Relaxed crystal structures

NbMn6P4 (P-6m2), relaxed in LDA:
{"group": "P-6m2", "cell": {"a": 6.468, "c": 3.387}, "sites": [["Nb", "1a", 0, 0, 0], ["Mn", "3j", 0.5388, 0.4612, 0], ["Mn", "3k", 0.2005, 0.7995, 0.5], ["P", "1c", "1/3", "2/3", 0], ["P", "3k", 0.8131, 0.1869, 0.5]]}
